Relaxed point defects in BaTiO3 (Pm-3m)

Each is one defect in a periodic cell, named by the atoms that it adds and removes. Nearby atoms may have rearranged, and its site needn't be the most stable one. Unless it was free, the lattice is the bulk crystal's, which may come from another functional.

O in place of one Ti atom (Ba12O37Ti11, charge -3, atomic moments summing to 0.9 μB), loosely relaxed in r2SCAN:
60
Lattice="3.9941 7.9881 3.9941 3.9941 3.9941 -7.9881 -3.9941 7.9881 -3.9941" pbc="T T T"
O 0.099 10.06 -9.988
O 1.382 12.645 -9.959
Ba 3.902 15.898 -8.066
O 2.006 10.01 -7.995
Ba 3.996 12.027 -7.953
Ba 4.055 7.92 -7.923
Ba -0.061 12.025 -7.92
O 2.003 13.995 -7.768
O 1.979 4.026 -5.995
Ti 1.985 5.965 -6.001
O 3.716 6.169 -5.965
O 1.917 8.077 -6.012
O 5.99 8.187 -5.987
Ti -2.015 9.991 -5.969
O 0.019 10.035 -6.037
Ti 1.999 9.976 -6.02
O 3.983 10.038 -5.997
Ti 5.991 9.956 -5.988
Ti 1.935 13.949 -6.007
Ti 5.957 13.924 -5.999
O 4.025 13.996 -5.957
O 2.029 16.033 -5.959
O 5.996 15.963 -5.985
O 1.99 11.996 -5.929
O -1.978 9.996 -4.201
Ba 0.02 8.042 -4.054
O 1.931 6.027 -3.958
Ba 4.032 7.94 -4.037
O 2.042 9.984 -4.004
O 6.011 10.042 -3.985
Ba 3.976 11.981 -3.993
O 5.951 14.005 -4.012
Ba 3.963 15.981 -3.993
Ba -0.072 11.921 -3.941
O 1.982 13.981 -3.926
O 1.989 4.044 -2.013
Ti -2.023 5.804 -2.023
O 0.019 5.95 -1.977
Ti 1.933 6.011 -1.991
O -1.557 7.839 -2.022
O 2.039 7.987 -1.997
O 0.196 9.982 -2.002
Ti 1.952 9.971 -2.026
O 4.074 9.994 -2.009
Ti 5.944 9.972 -1.99
O 2.021 12.002 -1.992
O 0 14.025 -1.99
Ti 1.994 13.972 -2.027
O 3.914 14.016 -1.985
O 1.987 15.99 -2.038
O 3.985 6.003 -1.933
O 6.015 10.026 -0.078
O 1.982 6.048 -0.002
Ba 3.988 7.994 -0.004
O 2.023 10.001 0.019
Ba 3.993 11.975 -0.019
O 1.99 13.957 0.028
O 2.004 8.063 2.002
O 3.986 10.017 1.957
Ba 3.975 8.022 3.944

Ba in place of one O atom (Ba13O35Ti12, charge +4), loosely relaxed in r2SCAN:
60
Lattice="3.9941 7.9881 3.9941 3.9941 3.9941 -7.9881 -3.9941 7.9881 -3.9941" pbc="T T T"
O -0.021 10.078 -9.962
O 1.964 15.908 -9.986
Ti 2.03 10.102 -9.933
O 1.99 13.956 -8.122
O 2.003 9.955 -8.042
Ba 4.009 11.968 -7.966
O 2.007 5.956 -7.879
Ba 4.013 16.015 -7.891
Ba 0.018 11.704 -7.656
O 1.985 4.064 -5.958
Ti 1.473 6.099 -6.049
O 2.055 7.878 -5.99
Ti -2.088 9.855 -5.982
O 4.006 9.908 -6.007
O 2.03 11.88 -5.989
O 5.964 11.903 -6.016
O 3.995 13.953 -6.001
O 2.021 15.937 -5.989
O 5.958 15.924 -5.985
Ba 3.999 5.661 -5.916
O 0.041 9.89 -5.904
Ti 2.018 9.976 -5.88
Ti 2.03 14.043 -5.938
O 1.997 5.995 -4.076
Ba 0.026 12.006 -4.071
Ba 3.983 11.968 -4.057
O 1.955 13.952 -4.076
Ba -0.03 7.997 -3.966
O 2.079 9.953 -3.989
Ba 3.935 16.039 -4.047
O 1.984 2.003 -3.905
Ba -0.007 3.979 -3.939
Ba 4.079 8.121 -3.865
O -2.043 9.978 -3.864
O 5.985 9.988 -3.917
Ti 2.057 5.942 -2.092
O 3.98 5.979 -2.074
O -0.056 13.888 -2.053
O 3.756 14.085 -2.055
O 1.984 4.058 -1.979
O -0.037 6.024 -2.045
O -2.003 8.026 -2.006
O 2.044 8.033 -1.997
Ti 2.193 9.916 -1.953
O 4.052 10.016 -1.954
Ti -1.473 10.131 -1.993
O 0.242 10.063 -2.004
Ti 6.065 10.114 -2.03
O 2.039 11.993 -2.013
Ti 1.83 13.819 -1.956
O 1.928 16.002 -1.994
O -0.022 1.986 -1.931
Ba -0.062 15.752 -0.291
Ba -0.021 4.12 -0.151
O 1.938 13.957 -0.056
O 1.983 5.987 -0.019
Ba 4.01 7.965 -0.021
O 2.042 9.981 0.033
Ti 1.913 6.01 1.857
Ti 1.975 10.051 1.952

Ti in place of one O atom (Ba12O35Ti13, charge +2), loosely relaxed in r2SCAN:
60
Lattice="3.9941 7.9881 3.9941 3.9941 3.9941 -7.9881 -3.9941 7.9881 -3.9941" pbc="T T T"
O 1.697 11.958 -10.055
Ti 1.96 10.024 -9.933
O 1.557 13.872 -8.303
O 2.018 9.983 -8.043
Ba 3.935 12.021 -8.001
Ba 3.992 15.991 -7.975
Ba 0 11.645 -7.417
Ti 1.843 6.198 -6.145
O 3.945 13.996 -6.09
O 2.257 3.962 -6.043
O 1.999 8.041 -6.027
O 3.991 9.98 -5.991
O 1.984 15.923 -6.038
O 3.986 17.884 -5.985
Ti -2.071 9.9 -5.93
Ti 2.1 9.991 -5.853
Ti 5.993 10.069 -5.938
O 2.052 11.968 -5.946
O 0.002 13.937 -5.917
Ti 1.984 14.02 -5.852
O -0.013 9.875 -5.843
Ti 4.016 5.039 -5.472
O 2.508 5.886 -4.356
O 5.969 14.011 -4.078
Ba 0.062 4.022 -3.987
Ba -0.004 7.99 -3.95
O -2.066 9.983 -4.027
O 2.038 9.987 -3.989
O 6.006 10 -4.049
Ba 4.017 12.009 -3.98
O 2.023 13.989 -4.022
Ba 3.956 15.998 -4.01
O 1.991 17.953 -4.007
Ba 4.032 8.058 -3.926
Ba 0.049 12.014 -3.95
O -0.006 6.052 -2.073
O 2.043 7.949 -2.055
Ti -1.817 10.212 -2.12
O 1.931 4.023 -1.972
O 0.069 9.91 -1.983
O 4.044 10.043 -1.993
O 1.971 11.966 -2.011
O 3.932 13.906 -1.972
O -0.033 13.991 -2.045
O 1.979 15.964 -2.017
Ti 2.068 10.021 -1.94
Ti 6.052 10.045 -1.943
Ti 1.988 13.953 -1.913
Ti 2.021 6.017 -1.848
O 1.96 13.972 -0.059
Ba -0.023 4.029 -0.047
O 1.953 6.029 -0.036
Ba 3.993 8.017 -0.007
O 2.023 9.99 -0.039
O 1.994 4.054 1.928
O 1.948 7.989 1.945
O 1.993 11.974 1.941
O 3.972 9.976 1.97
Ti 1.961 10.058 1.955
Ba 3.956 7.951 3.79

Ti in place of one O atom (Ba12O35Ti13, charge +4), loosely relaxed in r2SCAN:
60
Lattice="3.9941 7.9881 3.9941 3.9941 3.9941 -7.9881 -3.9941 7.9881 -3.9941" pbc="T T T"
Ti 0.946 13.199 -10.101
O 1.935 11.695 -10.04
Ti 2.011 9.819 -9.917
O 1.739 13.941 -8.442
Ba 3.863 11.996 -8.068
O 1.921 9.911 -7.996
Ba 3.986 16.06 -7.904
Ba -0.159 11.836 -7.828
O 3.331 5.968 -6.672
Ti 5.803 10.144 -6.079
O 1.927 11.966 -6.077
O 3.964 13.957 -6.062
O 1.951 15.88 -6.095
O 1.868 7.987 -5.961
O 5.857 8.28 -6.019
Ti -2.111 9.938 -6.044
Ti 1.883 9.992 -6.014
O 3.945 10.072 -6.045
O 3.906 17.909 -5.995
O -2.033 8.007 -5.935
O -0.048 9.99 -5.932
O 5.935 12.072 -5.94
Ti 1.977 14.014 -5.912
O 5.917 15.858 -5.911
Ti 1.746 6.079 -5.749
Ba 0.04 12.074 -4.123
O 1.97 13.973 -4.09
O 1.967 5.964 -3.967
Ba -0.11 8.002 -3.951
Ba 3.977 8.013 -4.019
O 2.031 10.006 -4.038
O 5.931 10.031 -4.007
Ba 3.929 12 -4.04
Ba 3.868 15.997 -3.984
O -2.092 9.945 -3.703
O 2.02 7.948 -2.052
Ti 2.13 9.976 -2.15
Ti 5.991 10.08 -2.11
O 2.001 11.97 -2.056
O 0.013 13.967 -2.079
O 3.941 13.969 -2.122
O -0.076 5.931 -2.014
O 3.938 5.957 -2.037
O 0.25 9.874 -1.978
O 4.006 9.938 -2.012
Ti -1.37 10.655 -2.038
O 5.896 11.935 -1.966
O 1.952 3.964 -1.926
Ti 2.002 6.038 -1.942
Ti 1.896 13.887 -1.941
Ba 4.014 7.974 -0.06
O 1.957 13.861 -0.058
Ba -0.014 4.052 -0.036
O 1.942 6.103 -0.019
O 2.032 9.988 -0.049
Ba 3.981 11.952 0.007
O 5.918 9.945 0.094
Ti 1.96 9.971 1.71
O 3.905 9.964 2.085
Ba 3.903 7.787 3.766

Ti in place of one O atom (Ba12O35Ti13, charge +3, atomic moments summing to 1 μB), loosely relaxed in r2SCAN:
60
Lattice="3.9941 7.9881 3.9941 3.9941 3.9941 -7.9881 -3.9941 7.9881 -3.9941" pbc="T T T"
O 1.686 11.974 -10.086
Ti 1.974 10.02 -9.912
O 1.515 13.857 -8.352
O 2.011 9.986 -8.046
Ba 3.935 12.014 -7.994
Ba 3.991 16.005 -7.963
Ba 0.001 11.671 -7.402
O 2.269 3.984 -6.077
Ti 1.811 6.194 -6.15
O 3.957 13.992 -6.09
O 1.997 8.021 -6.033
O 3.994 9.965 -5.99
Ti 5.941 14.054 -6.027
O 1.989 15.928 -6.037
O 3.98 17.898 -5.983
Ti -2.085 9.891 -5.915
Ti 5.98 10.063 -5.933
O 2.059 11.95 -5.939
O 0.006 13.943 -5.925
O -0.016 9.876 -5.838
Ti 2.107 9.988 -5.834
Ti 1.974 14.027 -5.843
Ti 4.01 5.006 -5.499
O 2.524 5.874 -4.397
O 6.006 9.991 -4.054
O 5.967 14.011 -4.072
Ba 0.067 4.029 -3.973
O -2.059 9.987 -4.021
O 2.038 9.981 -3.986
Ba 4.029 11.999 -3.979
O 2.03 13.99 -4.027
Ba 3.948 16.017 -4.008
Ba -0.009 7.991 -3.947
Ba 4.032 8.04 -3.93
Ba 0.051 12.02 -3.945
O -0.014 6.052 -2.063
Ti -1.796 10.202 -2.122
O 1.933 4.034 -1.972
O 2.037 7.959 -2.048
O 0.049 9.936 -1.982
O 4.032 10.045 -1.995
O 1.989 11.974 -2.016
O 3.954 13.941 -1.968
O -0.011 13.991 -2.045
O 1.978 15.97 -2.017
Ti 2.086 10.012 -1.933
Ti 6.07 10.045 -1.936
Ti 1.967 13.94 -1.902
Ti 2.018 6.015 -1.837
O 1.959 13.969 -0.059
Ba -0.019 4.023 -0.041
O 1.958 6.026 -0.031
Ba 3.99 8.021 -0.005
O 2.019 9.998 -0.033
O 5.988 9.977 -0.02
O 2.005 4.035 1.929
O 1.951 7.978 1.942
O 1.99 11.976 1.945
O 3.975 9.976 1.97
Ba 3.951 7.941 3.781

Ti in place of one O atom (Ba12O35Ti13, charge +5, atomic moments summing to 0.9 μB), loosely relaxed in r2SCAN:
60
Lattice="3.9941 7.9881 3.9941 3.9941 3.9941 -7.9881 -3.9941 7.9881 -3.9941" pbc="T T T"
Ti 0.721 13.133 -10.154
O 1.818 11.715 -10.057
Ti 2.016 9.825 -9.907
O 1.556 13.913 -8.559
Ba 3.863 11.992 -8.062
O 1.934 9.926 -7.987
Ba 4.015 16.069 -7.895
Ba -0.147 11.814 -7.752
O 3.196 5.931 -6.886
Ti -2.125 9.934 -6.082
Ti 5.804 10.143 -6.092
O 1.958 11.971 -6.064
O 3.973 13.961 -6.067
O 1.961 15.866 -6.101
Ti 1.882 9.997 -5.989
O 3.969 10.034 -6.036
O 5.93 12.058 -5.981
O 3.912 17.889 -5.985
O 1.989 3.94 -5.912
O -2.006 8.005 -5.931
O 1.9 7.991 -5.933
O -0.034 9.977 -5.902
Ti 1.999 14.015 -5.865
O 5.94 15.869 -5.911
Ti 1.745 6.105 -5.75
Ba 0.047 12.081 -4.114
O 2.002 13.978 -4.065
Ba 0.003 3.977 -3.98
O 2.009 5.969 -3.966
Ba 3.984 8.052 -3.991
O 2.028 10.02 -4.02
O 5.944 10.03 -4.009
Ba 3.969 12.003 -4.031
Ba 3.899 16 -3.976
Ba -0.117 8.013 -3.932
O -2.181 9.922 -3.615
Ti 2.153 10.021 -2.132
Ti 6.028 10.079 -2.105
O 2.03 11.971 -2.051
O 0.05 13.967 -2.108
O 3.961 13.966 -2.104
O -0.087 5.969 -2.015
O 3.942 5.967 -2.017
O 1.997 7.963 -2.039
O 0.212 9.965 -1.952
O 4.009 9.96 -2.009
Ti -1.442 10.577 -2.021
O 1.946 3.936 -1.911
Ti 2.022 6.067 -1.948
Ti 1.922 13.898 -1.937
Ba -0.085 15.727 -0.318
Ba 4.012 7.98 -0.072
O 1.969 13.869 -0.057
Ba -0.004 4.071 -0.046
O 1.938 6.09 -0.018
O 2.029 10 -0.05
O 5.931 9.928 0.084
Ti 1.969 9.977 1.708
O 2.007 4.262 1.98
O 3.914 9.947 2.064

Ti in place of one Ba atom (Ba11O36Ti13, charge +2), loosely relaxed in r2SCAN:
60
Lattice="3.9941 7.9881 3.9941 3.9941 3.9941 -7.9881 -3.9941 7.9881 -3.9941" pbc="T T T"
Ti 1.878 10.063 -10.083
O 2.01 7.954 -9.951
O 0.054 9.986 -9.998
O 2.014 11.984 -9.962
Ti 1.884 13.9 -9.992
Ba 3.958 7.971 -8.007
O 2.004 9.986 -7.956
Ba -0.044 11.968 -7.997
Ba 3.969 11.984 -7.996
O 2.003 13.976 -7.977
Ba 3.965 15.986 -8.015
Ti 5.904 9.89 -6.067
Ti 1.895 10.01 -6.074
O 0.091 5.964 -6.02
O 4.051 5.998 -5.982
O 2.017 7.95 -6.036
O -1.964 7.998 -5.997
O 0.043 9.975 -5.99
O 4.05 10.02 -5.952
O 1.978 11.987 -5.994
O 0.035 13.995 -5.996
Ti 1.893 13.953 -6.012
O 4.053 13.952 -5.952
O 2.012 16.012 -6.036
Ti 1.935 6.068 -5.925
O 5.993 8.036 -5.949
Ti -2.117 9.922 -5.877
O 6.141 11.988 -5.75
O -1.966 5.981 -3.981
O 2.01 5.954 -4.026
Ba -0.049 7.996 -3.992
Ba 3.958 8.001 -3.986
O -1.985 10.005 -3.981
O 1.984 9.97 -3.967
O 6.148 10.224 -3.999
Ba -0.034 11.977 -3.998
Ba 3.784 11.996 -3.98
Ti 6.925 11.969 -4.018
O 6.17 13.738 -3.987
O 1.972 14.003 -3.99
Ba 3.951 15.966 -3.999
O 6.172 11.978 -2.242
Ti 1.892 9.97 -2.069
O 0.047 1.982 -1.984
O 2.003 4.024 -1.98
O 0.045 5.997 -1.997
Ti 1.902 5.964 -2.007
O 2.014 7.986 -1.997
O 0.029 9.982 -1.984
O 4.068 10.02 -2.022
O 1.982 11.982 -1.975
O 0.03 14.021 -1.961
Ti 1.86 14.022 -1.978
Ti 5.922 9.907 -1.898
O 2 6.028 0.039
Ba 3.963 7.984 0.018
O 6 10.013 -0.042
Ba 3.959 11.978 -0.014
O 2.011 9.945 0.053
Ti 1.92 10.078 1.905

Ti in place of one Ba atom (Ba11O36Ti13, charge +1, atomic moments summing to 0.9 μB), loosely relaxed in r2SCAN:
60
Lattice="3.9941 7.9881 3.9941 3.9941 3.9941 -7.9881 -3.9941 7.9881 -3.9941" pbc="T T T"
Ti 1.877 10.059 -10.091
O 2.01 7.96 -9.961
O 0.051 9.986 -9.989
O 2.027 11.986 -9.953
Ti 1.88 13.905 -10.018
O 2.148 5.831 -7.972
Ba 3.948 7.97 -8.009
O 2.007 9.991 -7.954
Ba -0.04 11.972 -7.998
Ba 3.971 11.983 -7.989
O 2.005 13.977 -7.968
Ba 3.951 15.987 -8.014
Ti 1.902 10.001 -6.074
Ti 5.913 14.05 -6.064
O 0.075 5.976 -6.008
O 4.05 5.999 -5.978
O -1.961 8.002 -6.008
O 2.019 7.961 -6.015
O 5.993 8.029 -5.962
Ti 5.905 9.913 -6.041
O 0.044 9.981 -5.986
O 4.04 10.01 -5.962
O 1.988 11.988 -5.984
O 0.038 13.997 -5.99
Ti 1.904 13.958 -6.028
O 4.042 13.965 -5.96
O 2.012 16.007 -6.016
Ti 1.92 6.051 -5.948
Ti -2.117 9.895 -5.899
O 6.129 11.989 -5.824
O -1.964 5.975 -3.979
O 2.013 5.971 -4.015
Ba -0.051 7.991 -4.002
Ba 3.969 7.998 -3.991
O -1.977 10.012 -3.982
O 1.991 9.98 -3.966
O 6.125 10.144 -3.993
Ba -0.041 11.976 -4.002
Ba 3.856 11.989 -3.99
Ti 6.918 11.973 -4.002
O 1.985 13.997 -3.981
Ba 3.972 15.967 -4
O 6.141 11.983 -2.153
Ti 1.898 9.956 -2.06
O 0.051 1.996 -1.993
O 2.007 4.033 -1.982
Ti 1.908 5.949 -2.007
O 0.047 6.001 -1.997
O 2.013 8.001 -1.998
O 0.031 9.988 -1.984
O 4.051 10.01 -2.008
O 1.993 11.994 -1.978
O 0.034 13.997 -1.98
Ti 1.86 13.994 -1.993
Ti 5.913 9.927 -1.917
O 1.995 6.019 0.034
Ba 3.947 7.977 0.018
O 2.005 9.962 0.048
O 6.001 10.003 -0.032
Ba 3.968 11.978 -0.013
